Relaxed surfaces of Zr6O2N (Pnnm)

Miller indices refer to the conventional cell with roughly a = 5.2 Å, b = 5.7 Å, c = 9.9 Å. A slab's termination, or an adsorbate's site, needn't be the most stable one. Unless it was free, the lattice is the bulk crystal's, which may come from another functional.

A (011) slab (6 N, 12 O and 36 Zr atoms), relaxed in r2SCAN:
54
Lattice="5.187 0 0 0 11.3263 0 0 0 28.1366" pbc="T T F"
Zr 3.864 2.531 7.643
O 2.639 4.273 7.65
Zr 3.917 8.194 7.643
O 5.142 9.936 7.65
Zr 1.14 0.344 7.66
Zr 1.453 6.007 7.66
N 5.141 1.421 9.112
Zr 1.32 3.264 9.136
N 2.64 7.084 9.112
Zr 1.273 8.927 9.136
Zr 3.986 5.217 9.185
Zr 3.795 10.88 9.185
Zr 3.865 2.353 10.749
Zr 3.915 8.016 10.749
Zr 1.228 0.435 10.792
O 0.052 4.205 10.815
Zr 1.366 6.098 10.792
O 2.541 9.868 10.815
O 5.172 1.464 12.406
Zr 3.924 5.234 12.449
O 2.608 7.127 12.406
Zr 3.857 10.897 12.449
Zr 1.326 3.329 12.495
Zr 1.268 8.992 12.495
Zr 1.295 0.465 14.032
Zr 1.298 6.128 14.032
Zr 3.889 2.371 14.105
N 0 4.249 14.068
Zr 3.892 8.034 14.105
N 2.593 9.912 14.068
Zr 3.861 5.17 15.641
Zr 3.919 10.833 15.641
O 2.579 1.372 15.731
Zr 1.263 3.265 15.688
O 0.015 7.035 15.731
Zr 1.33 8.928 15.688
Zr 3.821 2.4 17.344
O 5.135 4.294 17.322
Zr 3.959 8.064 17.344
O 2.646 9.957 17.322
Zr 1.272 0.483 17.387
Zr 1.322 6.146 17.387
N 2.547 1.415 19.025
Zr 1.201 3.281 18.952
Zr 3.867 5.235 19
N 0.046 7.078 19.025
Zr 1.392 8.945 18.952
Zr 3.914 10.898 19
Zr 1.27 0.304 20.494
Zr 3.734 2.491 20.477
O 2.548 4.225 20.487
Zr 1.323 5.967 20.494
Zr 4.047 8.154 20.477
O 0.045 9.889 20.487

A (001) slab (4 N, 8 O and 24 Zr atoms), relaxed in r2SCAN:
36
Lattice="5.187 0 0 0 5.6645 0 0 0 33.0077" pbc="T T F"
Zr 4.044 1.765 7.579
Zr 1.143 3.899 7.579
O 0 0 7.816
Zr 1.42 1.046 9.142
N 0 2.832 9.103
Zr 3.767 4.618 9.142
O 0 0 10.709
Zr 3.931 1.91 10.818
Zr 1.256 3.754 10.818
Zr 1.315 0.905 12.4
Zr 3.872 4.76 12.4
O 2.593 2.832 12.471
N 2.593 0 14.058
Zr 3.919 1.839 14.054
Zr 1.268 3.825 14.054
O 2.593 2.832 15.629
Zr 1.302 0.91 15.697
Zr 3.885 4.755 15.697
Zr 3.896 1.923 17.31
Zr 1.291 3.742 17.31
O 0 0 17.379
N 0 2.832 18.949
Zr 1.326 0.993 18.954
Zr 3.861 4.671 18.954
O 0 0 20.537
Zr 3.908 1.928 20.607
Zr 1.278 3.737 20.607
Zr 1.338 0.922 22.19
Zr 3.849 4.743 22.19
O 2.593 2.832 22.298
N 2.593 0 23.904
Zr 4.013 1.786 23.865
Zr 1.174 3.878 23.865
O 2.593 2.832 25.192
Zr 1.451 1.067 25.429
Zr 3.736 4.598 25.429

A (113) slab (10 N, 20 O and 60 Zr atoms), relaxed in r2SCAN with the first 36 atoms held:
90
Lattice="7.6806 0 0 2.8283 15.0965 0 0 0 26.4638" pbc="T T F"
Zr 7.469 7.29 11.042
Zr 8.894 14.848 11.034
Zr 4.014 2.212 11.098
Zr 1.888 4.8 11.053
Zr 5.467 9.793 11.07
Zr 3.291 12.339 11.062
O 4.178 4.49 11.228
N 6.266 2.01 11.271
O 3.503 14.627 11.313
Zr 0.839 1.808 11.443
Zr 6.467 4.269 11.508
Zr 4.39 6.777 11.48
Zr 2.214 9.324 11.471
Zr 7.893 11.827 11.5
Zr 5.792 14.316 11.488
N 5.929 8.104 12.513
O 3.84 10.584 12.471
O 8.018 5.625 12.556
Zr 6.066 1.892 13.539
Zr 3.966 4.382 13.527
Zr 7.469 9.431 13.547
Zr 5.391 11.94 13.519
Zr 1.964 6.884 13.556
Zr 3.339 14.4 13.584
O 0.675 1.582 13.713
O 7.681 11.719 13.799
N 5.592 14.199 13.756
Zr 7.845 13.997 13.928
Zr 2.964 1.361 13.993
Zr 0.887 3.869 13.965
Zr 6.391 6.416 13.956
Zr 4.39 8.919 13.985
Zr 2.289 11.408 13.973
O 4.515 2.717 15.041
N 2.426 5.196 14.999
O 8.018 7.676 14.956
O 0.389 1.505 7.784
O 7.378 11.423 7.854
N 5.338 14.142 8.264
Zr 1.885 2.695 8.57
O 7.657 7.394 8.641
Zr 8.963 12.556 8.637
Zr 4.116 0.174 8.693
O 4.181 2.414 8.65
N 2.051 4.883 8.677
Zr 7.535 5.178 8.739
Zr 5.4 7.624 8.7
Zr 3.298 10.113 8.683
Zr 7.884 9.651 8.928
Zr 5.737 12.16 8.874
Zr 3.539 14.842 8.894
Zr 6.472 2.222 8.98
Zr 4.266 4.714 9.038
Zr 2.267 7.129 9.085
N 9.412 10.978 10.026
O 7.356 13.45 9.959
O 3.816 8.492 10.076
Zr 0.446 1.475 16.026
Zr 6.135 3.974 16.039
Zr 3.962 6.511 16.028
Zr 1.877 9.026 16.007
Zr 5.395 14.076 16.023
Zr 7.528 11.49 16.074
O 7.678 13.766 16.209
O 4.174 8.795 16.272
N 9.771 11.289 16.251
Zr 6.46 8.491 16.419
Zr 4.356 11.09 16.405
Zr 5.057 0.963 16.453
Zr 2.885 3.523 16.451
Zr 8.562 6.004 16.465
Zr 9.979 13.543 16.483
N 6.589 2.299 17.486
O 4.527 4.786 17.467
O 3.849 14.909 17.505
Zr 2.632 1.108 18.425
Zr 6.083 6.163 18.433
Zr 8.085 3.681 18.478
Zr 4.089 8.602 18.454
Zr 9.657 11.137 18.461
Zr 7.418 13.669 18.475
Zr 7.125 0.62 18.808
Zr 5.078 3.134 18.85
Zr 2.925 5.655 18.812
Zr 8.495 8.162 18.788
N 6.297 8.399 18.81
O 4.238 10.901 18.833
Zr 4.42 13.153 18.813
O 8.377 5.939 18.874
Zr 6.44 10.58 18.862

A (112) slab (8 N, 16 O and 48 Zr atoms), relaxed in r2SCAN:
72
Lattice="7.6806 0 0 -0.6746 12.4392 0 0 0 26.6074" pbc="T T F"
Zr 3.337 11.716 7.677
Zr 6.586 1.223 7.767
O -0.007 8.982 8.165
Zr 5.47 9.271 8.156
Zr 0.298 11.266 8.186
O 0.198 2.779 8.331
Zr 2.279 8.824 8.629
N 2.035 6.514 8.715
Zr -0.145 6.811 8.71
N 2.49 0.308 8.777
Zr 1.783 4.284 8.969
Zr 4.221 6.395 9.054
O 4.067 4.136 9.24
O 3.842 10.362 9.318
Zr 4.015 1.821 9.516
Zr 6.401 3.894 9.508
Zr 0.988 1.467 10.056
Zr 5.502 11.763 10.092
Zr -0.194 9.35 10.553
Zr 2.257 11.41 10.609
Zr 1.873 6.918 11.048
Zr 4.403 8.925 11.044
O 4.158 6.609 11.22
O 4.537 0.44 11.263
Zr 3.978 4.338 11.568
Zr 6.444 6.458 11.583
N 6.242 4.2 11.754
N 5.951 10.429 11.832
Zr 6.102 1.957 11.977
Zr 0.822 4.063 11.975
O 0.692 1.798 12.324
O 0.327 8.005 12.351
Zr 2.992 1.535 12.581
Zr -0.176 11.948 12.557
Zr 1.979 9.427 13.067
Zr 4.422 11.544 13.104
Zr 3.933 6.95 13.503
Zr 6.376 9.067 13.54
Zr 6.038 4.521 14.027
Zr 0.851 6.547 14.051
O 0.657 4.257 14.283
O 0.348 10.49 14.256
Zr 0.527 1.993 14.633
Zr 2.928 4.098 14.63
N 2.404 8.066 14.776
N 2.787 1.856 14.854
Zr 5.051 1.718 15.039
Zr 1.912 12.037 15.024
O 4.493 5.616 15.345
O 4.197 11.886 15.387
Zr 3.952 9.57 15.563
Zr 6.482 11.577 15.559
Zr 6.099 7.085 15.998
Zr 0.869 9.145 16.055
Zr 2.853 6.732 16.515
Zr 0.361 4.589 16.552
Zr 2.629 2.162 17.099
Zr 5.015 4.234 17.091
O 4.513 8.133 17.289
O 4.963 1.919 17.367
Zr 7.247 1.771 17.639
Zr 4.134 12.1 17.553
N 6.539 5.747 17.83
Zr 0.82 11.684 17.897
N 6.32 11.981 17.892
Zr 6.077 9.67 17.978
O 1.152 3.276 18.276
Zr 0.377 7.229 18.421
O 0.682 9.513 18.442
Zr 2.885 9.223 18.451
Zr 2.444 4.832 18.841
Zr 5.018 6.778 18.931

A (120) slab (10 N, 20 O and 60 Zr atoms), relaxed in r2SCAN with the first 25 atoms held:
90
Lattice="9.8081 0 0 0 11.8197 0 0 0 27.429" pbc="T T F"
Zr 4.904 3.833 11.464
Zr 0 9.793 11.492
O 1.579 1.838 12.472
O 8.229 1.838 12.472
N 0 7.748 12.472
Zr 0 5.702 13.452
Zr 3.256 5.68 13.535
Zr 6.552 5.68 13.535
Zr 1.648 11.605 13.543
Zr 8.16 11.605 13.543
Zr 4.904 11.663 13.48
N 4.904 4.114 13.715
O 3.325 10.024 13.715
O 6.483 10.024 13.715
Zr 3.256 2.548 13.894
Zr 6.552 2.548 13.894
Zr 1.648 8.443 13.886
Zr 4.904 8.385 13.95
Zr 8.16 8.443 13.886
Zr 0 2.526 13.977
N 0 0.481 14.957
O 1.579 6.39 14.957
O 8.229 6.39 14.957
Zr 0 10.255 15.938
Zr 4.904 4.396 15.965
N 0 10.409 7.857
Zr 0 8.486 8.403
O 3.3 0.975 8.611
O 6.508 0.975 8.611
Zr 1.63 2.526 8.662
Zr 4.904 2.531 8.657
Zr 8.178 2.526 8.662
N 4.904 6.863 8.663
Zr 3.282 8.33 8.674
Zr 6.526 8.33 8.674
Zr 1.651 11.161 8.908
Zr 8.157 11.161 8.908
Zr 3.327 5.258 8.983
Zr 6.481 5.258 8.983
Zr 4.904 11.182 9.038
Zr 0 5.242 9.066
N 0 3.195 10.008
O 1.539 9.137 9.971
O 8.269 9.137 9.971
Zr 0 1.131 10.953
Zr 1.661 7.055 11.042
Zr 4.904 7.113 11.036
Zr 8.147 7.055 11.042
Zr 3.241 1.134 11.06
Zr 6.567 1.134 11.06
O 3.311 5.464 11.227
O 6.497 5.464 11.227
N 4.904 11.37 11.21
Zr 1.647 3.883 11.388
Zr 8.161 3.883 11.388
Zr 3.246 9.826 11.395
Zr 6.562 9.826 11.395
Zr 1.641 4.345 16.036
Zr 8.167 4.345 16.036
Zr 3.251 10.245 16.006
Zr 6.557 10.245 16.006
O 3.342 2.759 16.234
O 6.466 2.759 16.234
N 4.904 8.704 16.188
Zr 4.904 1.114 16.409
Zr 1.656 1.182 16.403
Zr 8.152 1.182 16.403
Zr 3.236 7.123 16.356
Zr 6.572 7.123 16.356
Zr 0 7.042 16.473
O 1.598 10.931 17.429
O 8.21 10.931 17.429
N 0 4.986 17.502
Zr 1.698 8.903 18.404
Zr 4.904 8.888 18.361
Zr 8.11 8.903 18.404
Zr 0 2.961 18.531
Zr 3.278 2.979 18.525
Zr 6.53 2.979 18.525
Zr 4.904 5.728 18.675
N 4.904 1.404 18.76
O 3.265 7.269 18.833
O 6.543 7.269 18.833
Zr 0 11.532 18.848
Zr 3.307 11.668 18.76
Zr 6.501 11.668 18.76
Zr 1.674 5.659 18.866
Zr 8.135 5.659 18.866
O 1.631 3.763 19.641
O 8.177 3.763 19.641

A (102) slab (6 N, 12 O and 36 Zr atoms), relaxed in r2SCAN:
54
Lattice="5.6645 0 0 0 14.2765 0 0 0 25.6506" pbc="T T F"
Zr 0.888 13.406 7.726
O 5.473 0.976 7.841
Zr 5.001 3.23 8.152
Zr 1.772 10.329 8.214
N 0.249 5.086 8.434
Zr 3.753 0.198 8.804
Zr 0.919 7.225 8.826
O 0.007 9.332 8.985
Zr 4.655 11.457 9.268
Zr 1.989 4.308 9.38
O 2.797 6.363 9.534
Zr 3.675 8.44 9.747
Zr 0.939 1.344 9.853
N 2.765 10.507 10.136
Zr 4.793 5.519 10.378
Zr 1.895 12.581 10.495
O 2.811 0.422 10.832
Zr 3.869 2.454 11.028
Zr 0.96 9.511 11.088
O 5.605 11.58 11.286
Zr 4.748 13.699 11.597
Zr 1.923 6.553 11.664
N 0.019 1.477 11.931
Zr 3.7 10.68 12.209
Zr 0.931 3.556 12.28
O 0.009 5.654 12.554
Zr 4.657 7.703 12.784
Zr 1.825 0.52 12.866
O 2.841 2.569 13.096
Zr 3.763 4.667 13.371
Zr 0.868 11.819 13.441
N 2.851 6.746 13.72
Zr 4.756 1.67 13.987
Zr 1.915 8.8 14.054
O 2.772 10.919 14.364
Zr 1.037 5.769 14.623
Zr 3.792 12.988 14.563
O 5.643 7.801 14.819
Zr 4.727 9.918 15.155
Zr 1.961 2.704 15.272
N 5.597 11.993 15.515
Zr 3.771 6.879 15.797
Zr 0.843 14.059 15.903
O 5.629 1.86 16.116
Zr 4.821 3.915 16.27
Zr 1.823 11.043 16.383
O 2.839 13.168 16.666
Zr 3.751 0.998 16.824
Zr 0.921 8.025 16.847
N 3.081 3.136 17.217
Zr 4.604 12.171 17.437
Zr 2.169 4.993 17.498
O 2.641 7.247 17.81
Zr 3.72 9.094 17.924

A (120) slab (20 N, 40 O and 120 Zr atoms), relaxed in r2SCAN:
180
Lattice="11.8197 0 0 0 19.6161 0 0 0 27.429" pbc="T T F"
O 11.784 11.438 7.803
O 11.76 17.975 7.784
N 5.862 0.001 7.857
Zr 3.95 0.009 8.39
Zr 9.851 11.453 8.527
O 8.243 3.309 8.623
N 2.315 4.896 8.647
O 8.237 6.519 8.61
Zr 3.944 9.801 8.564
O 8.215 13.061 8.598
O 8.225 16.328 8.615
Zr 9.851 17.903 8.575
Zr 9.752 1.646 8.705
Zr 3.774 3.277 8.665
Zr 9.817 4.912 8.66
Zr 3.812 6.517 8.665
Zr 9.727 8.193 8.686
Zr 3.834 13.129 8.679
N 2.277 14.722 8.694
Zr 3.794 16.326 8.68
Zr 9.764 14.679 8.8
Zr 6.594 1.651 8.91
Zr 0.695 13.082 8.93
Zr 0.682 16.35 8.922
Zr 6.603 17.959 8.911
Zr 0.709 3.334 8.977
Zr 6.641 4.926 9.044
Zr 0.725 6.459 8.977
Zr 6.57 8.148 9.001
Zr 0.707 9.851 8.975
Zr 6.595 11.495 9.019
Zr 0.652 19.561 8.979
Zr 6.604 14.697 9.058
O 4.571 1.53 9.973
O 4.558 8.217 10
N 10.485 9.847 9.966
O 4.56 11.407 9.994
O 4.575 18.079 9.977
N 10.465 19.579 9.978
Zr 8.402 19.61 10.932
Zr 2.517 1.674 11.043
Zr 2.56 4.899 11.026
Zr 2.52 8.142 11.048
Zr 8.432 9.81 10.971
Zr 2.485 11.46 11.014
Zr 2.559 14.719 11.036
Zr 2.468 17.968 11.001
Zr 8.412 3.234 11.064
Zr 8.404 6.583 11.057
Zr 8.356 13.044 11.075
Zr 8.37 16.373 11.087
O 0.911 3.304 11.218
N 6.824 4.901 11.204
O 0.914 6.497 11.215
O 0.92 13.146 11.199
N 6.783 14.721 11.232
O 0.912 16.283 11.202
Zr 11.143 1.628 11.382
Zr 5.273 3.245 11.393
Zr 5.276 6.564 11.406
Zr 11.15 8.18 11.371
Zr 11.138 11.475 11.406
Zr 5.248 13.06 11.423
Zr 5.245 16.373 11.409
Zr 11.124 17.945 11.405
Zr 5.243 0 11.52
Zr 11.102 4.902 11.492
Zr 5.228 9.814 11.489
Zr 11.103 14.715 11.525
N 3.185 19.609 12.438
O 9.101 1.563 12.492
O 9.11 8.244 12.491
N 3.187 9.816 12.471
O 9.1 11.389 12.477
O 9.086 18.044 12.479
Zr 1.149 0.005 13.43
Zr 7.115 4.906 13.449
Zr 1.15 9.802 13.438
Zr 7.058 1.648 13.545
Zr 1.13 3.25 13.527
Zr 1.131 6.557 13.523
Zr 1.127 13.056 13.528
Zr 7.1 14.714 13.471
Zr 1.126 16.366 13.533
Zr 7.052 17.964 13.549
Zr 7.058 8.161 13.555
Zr 7.053 11.466 13.553
O 5.482 3.333 13.705
N 11.381 4.905 13.701
O 5.481 6.479 13.712
O 5.461 13.141 13.724
N 11.381 14.713 13.728
O 5.462 16.287 13.717
Zr 3.89 1.658 13.876
Zr 9.816 3.248 13.901
Zr 9.817 6.558 13.896
Zr 3.891 8.156 13.88
Zr 3.885 11.456 13.884
Zr 9.813 13.058 13.902
Zr 9.812 16.366 13.906
Zr 3.885 17.969 13.874
Zr 3.843 4.906 13.958
Zr 9.794 9.813 13.999
Zr 3.827 14.714 13.98
Zr 9.793 19.61 13.991
O 1.857 8.236 14.95
O 1.842 11.371 14.937
O 1.833 18.052 14.938
N 7.756 0.008 14.958
O 1.843 1.581 14.952
N 7.758 9.801 14.991
Zr 5.715 0.006 15.94
Zr 11.66 4.907 15.904
Zr 5.7 9.808 15.909
Zr 11.66 14.71 15.937
Zr 11.624 1.666 16.023
Zr 5.695 3.252 16.006
Zr 5.698 6.565 16.02
Zr 11.638 8.137 16.024
Zr 11.619 11.437 16.047
Zr 5.67 13.053 16.036
Zr 5.667 16.372 16.023
Zr 11.613 17.988 16.058
O 10.022 3.338 16.23
N 4.16 4.912 16.197
O 10.031 6.475 16.227
O 10.032 13.112 16.211
N 4.119 14.709 16.225
O 10.029 16.305 16.214
Zr 2.573 6.565 16.342
Zr 8.458 1.652 16.415
Zr 2.587 3.236 16.354
Zr 8.384 4.911 16.393
Zr 8.475 8.16 16.428
Zr 8.426 11.482 16.386
Zr 2.531 13.042 16.365
Zr 8.383 14.707 16.403
Zr 2.539 16.391 16.372
Zr 8.423 17.95 16.381
Zr 2.511 0.002 16.458
Zr 2.541 9.802 16.497
O 6.383 1.599 17.435
O 6.385 18.025 17.429
N 0.458 0.039 17.463
O 6.368 8.271 17.452
N 0.478 9.771 17.452
O 6.372 11.338 17.456
Zr 4.348 1.686 18.41
Zr 4.339 4.889 18.371
Zr 4.302 14.734 18.385
Zr 4.373 17.956 18.428
Zr 10.236 0.043 18.454
Zr 10.248 3.274 18.499
Zr 10.26 6.542 18.507
Zr 4.34 8.151 18.518
Zr 10.291 9.753 18.45
Zr 4.349 11.459 18.52
Zr 10.234 13.142 18.452
Zr 10.218 16.267 18.452
Zr 1.179 4.871 18.629
Zr 7.109 3.321 18.75
N 8.666 4.914 18.735
Zr 7.148 6.518 18.749
Zr 1.191 11.454 18.724
Zr 1.216 18.001 18.743
O 2.728 3.253 18.831
O 2.718 6.52 18.814
O 2.7 13.117 18.806
Zr 7.169 13.085 18.764
Zr 1.126 14.72 18.769
N 8.628 14.704 18.782
O 2.706 16.327 18.819
Zr 7.131 16.325 18.764
Zr 1.092 1.645 18.902
Zr 1.092 8.095 18.854
Zr 6.999 19.609 18.865
Zr 6.993 9.817 19.039
O 10.979 1.63 19.626
O 11.003 8.167 19.645
N 5.081 9.809 19.572
